Relaxed structures: amorphous Co72Fe18P10

A learned potential made each cell by melting and quenching, and DFT then relaxed it at 0 K.

A cell of the glass, with its volume free (Co72Fe18P10), relaxed in r2SCAN:
100
Lattice="10.3837 0 0 0 10.3837 0 0 0 10.3837" pbc="T T T"
P 5.332 9.445 0.05
Co 7.227 8.272 0.089
Co 2.859 0.989 0.285
Co 5.385 1.304 0.323
Co 9.03 10.269 0.284
Co 7.765 2.01 0.384
Co 10.071 3.814 0.437
Co 8.578 6.222 0.378
Co 0.695 7.068 0.411
Fe 4.22 5.104 0.598
Co 5.923 3.42 1.002
P 2.837 6.915 1.143
Co 1.817 4.977 1.439
Co 8.003 4.286 1.461
Co 6.3 5.958 1.473
Co 4.773 7.741 1.589
Co 9.594 8.35 1.641
Co 6.969 10.367 1.581
Co 0.663 0.285 1.688
P 9.497 1.895 1.739
Fe 3.676 3.012 1.719
Co 2.347 9.015 1.685
Fe 1.316 2.558 1.759
Co 4.404 10.133 1.985
Co 10.038 5.709 2.171
Co 7.409 7.999 2.45
Co 5.407 1.731 2.771
Co 7.616 2.425 2.832
Fe 1.395 6.958 3.021
Co 2.823 1.126 3.144
Fe 8.898 10.243 3.084
Co 5.929 4.255 3.236
Fe 3.828 5.581 3.221
Co 9.721 3.657 3.253
Co 7.961 5.85 3.255
P 5.503 8.76 3.409
Co 0.818 9.241 3.454
Fe 1.758 3.962 3.61
Co 0.44 1.388 3.884
Co 9.368 7.836 4.006
Co 3.298 8.559 3.956
Co 5.84 6.692 4.112
P 7.025 0.713 4.208
Fe 4.129 2.978 4.332
Co 4.843 0.192 4.49
Fe 10.05 5.734 4.736
Co 8.831 1.847 4.839
Co 7.378 9.015 4.776
Co 7.948 4.217 4.911
P 2.009 5.789 4.888
Co 1.993 10.328 5.103
P 1.93 2.246 5.266
Co 6.326 2.49 5.318
Co 1.323 7.864 5.445
Co 9.646 9.771 5.432
Co 5.289 4.834 5.498
Co 0.153 3.523 5.605
Co 7.772 6.553 5.686
Co 3.753 6.714 5.771
Co 5.33 8.558 5.774
Co 2.891 4.11 6.068
Co 3.705 1.332 6.153
Co 8.001 0.617 6.716
Co 5.769 0.335 6.776
Co 0.245 1.329 6.772
Fe 3.336 9.289 6.753
P 0.918 9.488 6.832
Fe 8.491 2.918 6.87
Co 1.149 5.765 6.939
Co 9.7 7.51 6.893
Co 9.223 5.149 6.951
Co 5.893 6.737 6.995
Co 4.946 2.965 7.148
Co 6.821 4.51 7.211
Co 7.651 8.676 7.214
Fe 2.368 2.163 7.944
Co 4.461 5.139 7.918
P 3.611 7.301 7.931
Co 0.216 3.443 8.225
P 2.346 4.425 8.162
Fe 5.473 8.829 8.191
Co 9.661 9.92 8.213
Co 1.306 7.883 8.294
Co 7.759 6.545 8.397
Co 1.995 10.366 8.527
Co 4.349 0.638 8.62
Co 6.534 2.343 8.683
Fe 8.946 1.687 8.799
Co 10.322 5.83 9.004
Co 7.124 0.034 9.086
Fe 8.456 4.17 9.134
Co 9.303 8.049 9.388
Fe 4.297 3.029 9.486
Co 2.551 6.132 9.467
Co 6.302 4.78 9.619
Fe 5.297 6.878 9.633
Co 3.34 8.658 9.784
Fe 0.658 1.485 9.853
Co 2.048 3.505 10.102
Co 0.845 9.336 10.226

A cell of the glass, with its volume free (Co72Fe18P10), relaxed in r2SCAN:
100
Lattice="10.3798 0 0 0 10.3798 0 0 0 10.3798" pbc="T T T"
Co 6.143 7.545 0.332
Co 1.083 1.007 0.404
Co 1.792 5.937 0.559
P 6.76 9.667 0.589
Fe 2.185 8.483 0.697
Co 1.553 3.43 0.785
Co 3.997 4.659 0.758
Co 8.112 6.295 1.008
Co 3.205 0.261 1.304
Fe 8.126 3.706 1.272
Co 10.129 4.947 1.335
Co 5.794 3.216 1.387
P 5.962 5.521 1.376
Co 10.248 7.569 1.524
Co 7.441 1.176 1.649
Co 3.932 7.072 1.649
Fe 10.323 9.945 1.905
Fe 9.836 2.078 2.037
Co 4.991 9.231 2.142
P 5.127 1.292 2.181
Co 8.053 8.929 2.2
Co 3.422 2.758 2.402
P 2.5 4.847 2.417
P 1.69 1.346 2.719
Co 6.261 7.288 2.771
Co 1.668 6.833 2.869
Co 7.228 4.961 3.116
Fe 4.724 4.951 3.239
Co 2.74 8.98 3.2
Co 1.162 3.408 3.35
P 9.46 4.21 3.367
Fe 8.87 6.719 3.448
Co 7.762 2.619 3.49
P 0.394 8.41 3.61
Co 8.833 0.315 3.849
Co 6.481 0.477 3.826
Co 3.733 0.615 3.78
Co 3.907 7.114 4.014
Co 5.314 2.677 4.073
Co 7.434 8.643 4.417
Co 1.031 0.1 4.47
Co 2.31 5.305 4.651
Co 9.891 2.342 4.773
Fe 5.096 9.011 4.797
Co 6.199 6.543 4.889
Fe 2.97 2.558 5.012
P 6.443 4.273 5.06
Co 0.184 6.297 5.172
Co 8.591 4.453 5.377
Co 1.967 7.912 5.352
Co 9.622 8.802 5.415
Fe 4.319 5.114 5.641
Co 5.13 0.948 5.743
Co 7.523 2.125 5.803
Fe 0.737 4.067 5.923
Co 3.065 10.01 5.893
Co 8.417 6.951 6.028
Co 9.541 0.625 6.21
Co 7.242 10.219 6.224
Co 4.25 7.391 6.394
Co 1.383 1.591 6.545
Fe 5.201 3.122 6.635
Co 6.618 8.122 6.674
Co 2.759 3.77 7.049
Co 6.59 5.569 7.034
Co 2.217 6.089 7.011
Fe 0.992 9.565 6.973
Co 9.674 2.895 7.374
Co 9.257 5.297 7.416
Co 0.099 7.321 7.369
Co 4.801 9.683 7.496
Co 3.647 1.552 7.632
Co 7.365 3.494 7.768
Fe 8.92 9.127 7.866
Co 6.037 1.302 7.964
Co 4.481 5.215 8.008
Co 2.81 8.385 7.994
Co 8.272 1.142 8.175
Co 5.426 7.345 8.441
Fe 0.146 0.769 8.514
Co 7.798 6.931 8.624
Co 1.605 2.504 8.77
Fe 0.672 4.682 8.822
Co 6.767 9.458 8.793
Fe 2.547 0.079 9.089
Co 5.074 3.133 9.081
P 1.516 7.077 9.1
P 2.933 4.271 9.312
Co 8.615 4.615 9.503
Co 6.323 5.058 9.639
Co 0.394 9.012 9.557
Co 3.693 6.687 9.705
Co 9.902 6.568 9.796
Co 7.231 2.435 9.882
Co 9.805 2.686 10.005
Fe 4.411 9.055 10.004
Co 5.365 0.873 10.331
Co 3.382 2.193 10.338
Co 8.559 8.44 10.275
Fe 8.939 0.402 10.365

A cell of the glass, with its volume free (Co72Fe18P10), relaxed in r2SCAN:
100
Lattice="10.3734 0 0 0 10.3734 0 0 0 10.3734" pbc="T T T"
Co 2.106 5.77 0.085
Co 6.273 4.078 0.319
Co 3.679 7.815 0.404
Co 9.83 9.554 0.698
Co 2.489 3.474 0.808
Co 4.768 0.081 0.928
Co 7.256 9.587 0.868
Co 6.999 1.864 1.048
Co 0.213 4.52 1.025
Co 0.31 7.191 0.992
Fe 8.144 5.548 1.126
Co 2.706 1.257 1.352
P 9.395 1.695 1.394
Co 4.207 5.358 1.498
Co 6.202 7.26 1.576
Co 2.296 9.318 1.773
Co 4.991 2.418 2.235
Co 8.727 8.024 2.151
Co 0.885 2.611 2.379
Co 8.74 3.541 2.353
Co 2.725 7.093 2.447
Fe 0.588 0.283 2.649
Co 8.301 0.26 2.627
Fe 6.262 4.524 2.597
Co 1.864 4.921 2.601
Co 4.51 8.77 2.596
P 6.039 0.352 2.831
Fe 9.786 5.865 2.95
Fe 0.545 8.278 3.169
P 7.331 6.47 3.285
Co 3.137 2.892 3.411
Fe 3.191 0.403 3.545
Co 7.002 8.711 3.588
Co 7.155 2.429 3.712
P 3.917 4.941 3.704
Co 5.026 6.8 3.732
Co 9.551 1.708 4.041
Co 0.015 3.869 4.171
P 1.267 6.332 4.216
Co 8.03 4.71 4.432
Co 9.322 9.555 4.434
Fe 2.892 8.313 4.493
Co 5.017 1.4 4.661
Co 5.537 3.778 4.745
Co 5.199 9.391 4.739
Co 1.553 1.888 4.788
Fe 8.84 7.266 4.822
Co 7.441 0.528 5.058
Co 2.164 4.453 5.086
Fe 1.192 10.001 5.172
Co 6.615 6.711 5.467
Co 0.505 7.79 5.741
Co 10.039 5.415 5.839
Co 8.633 2.914 5.934
Co 4.446 5.445 5.91
Fe 3.481 2.729 6.093
Co 3.42 10.37 6.078
Co 10.037 1.051 6.215
Co 2.438 6.607 6.157
Co 7.394 8.792 6.152
Co 6.317 2.333 6.415
Co 4.43 8.024 6.415
Co 7.146 4.622 6.624
Fe 0.815 3.314 6.681
Co 9.552 9.185 6.83
Co 5.74 10.199 6.906
Fe 1.999 8.739 7.324
Fe 7.95 0.835 7.404
Fe 1.788 0.992 7.511
Co 2.648 4.652 7.467
P 5.833 6.19 7.48
Co 8.612 6.943 7.457
Co 4.586 1.557 7.814
Co 9.227 4.452 7.78
Co 0.852 6.186 7.894
Fe 5.1 3.998 7.959
Co 6.138 8.144 8.227
Co 9.749 2.268 8.287
Co 3.721 6.655 8.362
Co 4.006 9.406 8.542
Co 10.295 0.038 8.603
Co 7.063 2.705 8.709
Co 8.098 9.285 8.742
Co 2.728 2.812 8.752
Co 7.417 5.292 8.988
Co 10.196 8.126 9.038
Co 0.795 3.996 9.166
Fe 6.181 0.435 9.301
P 1.972 7.645 9.399
P 3.263 0.837 9.587
Co 9.682 5.846 9.623
Co 8.554 0.994 9.843
P 3.87 4.579 9.781
Fe 5.549 6.29 9.92
Co 1.766 9.733 9.921
Co 8.008 7.47 10.116
Fe 4.803 2.399 10.2
Co 8.767 3.512 10.182
Co 0.741 1.725 10.313
P 5.607 8.62 10.252

A cell of the glass, with its volume free (Co72Fe18P10), relaxed in r2SCAN:
100
Lattice="10.3598 0 0 0 10.3598 0 0 0 10.3598" pbc="T T T"
Co 5.927 3.171 0.231
Fe 4.216 7.78 0.172
Co 0.071 9.209 0.197
Co 10.338 1.244 0.428
Fe 7.9 1.904 0.748
Co 3.65 2.312 0.66
Co 10.169 3.598 0.739
Co 6.286 5.782 0.706
Fe 1.757 7.65 0.72
Co 2.162 10.318 0.652
Co 8.957 5.683 0.81
Co 8.24 8.133 0.806
Co 4.619 10.017 0.839
Co 6.915 10.058 1.397
Co 2.314 4.158 1.683
P 0.596 5.529 1.823
Co 5.496 1.712 2.03
Co 1.559 1.885 1.981
Co 4.774 4.081 1.978
Fe 3.696 6.256 2.021
Co 5.847 7.871 1.965
Co 9.23 10.23 1.974
Fe 7.398 3.924 2.212
Co 10.079 7.598 2.236
Co 3.384 8.579 2.31
P 3.421 0.509 2.598
Co 9.419 2.259 2.569
Co 7.74 6.479 2.619
Co 1.195 9.632 2.815
Co 9.398 4.723 3.231
Co 5.73 5.708 3.234
Co 7.257 1.235 3.304
Co 3.563 2.654 3.284
Co 7.817 8.787 3.312
Co 5.421 9.672 3.387
Co 1.048 3.475 3.777
Co 1.122 5.952 3.849
P 0.515 1.287 3.888
Co 3.279 4.866 3.947
P 2.126 7.859 4.022
P 9.912 8.834 4.042
Co 5.982 3.264 4.098
Co 4.282 7.387 4.321
Co 9.081 6.758 4.453
Co 3.11 9.767 4.507
Co 8.995 0.544 4.66
Fe 8.628 2.964 4.723
Co 4.868 1.189 4.792
Co 7.541 5.038 4.888
Co 2.344 1.644 5.026
Fe 6.663 7.344 4.991
P 6.986 9.839 5.093
Co 5.046 5.3 5.368
Co 0.79 10.062 5.437
Co 0.549 7.53 5.646
P 1.944 3.873 5.736
Co 4.04 3.177 5.766
Co 10.284 4.991 5.78
Co 7.072 1.506 5.907
Co 2.509 5.995 6.043
Co 8.775 8.829 6.031
Fe 4.971 9.377 5.973
Fe 0.249 2.347 6.326
Fe 2.668 8.293 6.49
Fe 6.172 3.436 6.649
Co 4.674 7.144 6.732
Fe 2.818 0.242 6.868
Co 8.781 6.504 6.864
Co 8.565 3.796 6.984
Co 6.639 5.66 7.062
Fe 9.081 0.706 7.237
Co 4.962 1.169 7.274
Co 6.833 7.982 7.386
P 0.455 9.102 7.37
Co 2.464 2.454 7.524
Co 4.161 4.885 7.59
Co 6.947 10.167 7.704
Co 1.645 4.595 7.943
Co 0.736 6.921 7.908
Co 7.334 2.162 8.424
Fe 4.553 9.096 8.392
Co 8.961 8.552 8.468
Co 9.75 5.069 8.589
Fe 2.962 6.727 8.605
Fe 0.871 0.662 8.699
Co 4.569 2.888 8.725
Co 9.882 2.628 8.758
Co 5.367 6.716 8.893
Co 2.169 8.967 8.909
P 6.087 4.637 8.951
Fe 3.354 0.848 9.208
Co 7.763 6.496 9.171
Co 8.464 0.132 9.72
Fe 5.874 0.85 9.708
Co 1.762 2.905 9.821
Co 8.067 3.97 9.806
Co 6.489 8.7 9.768
P 9.964 7.141 9.85
Co 1.271 5.481 10.09
Co 3.824 4.945 10.164
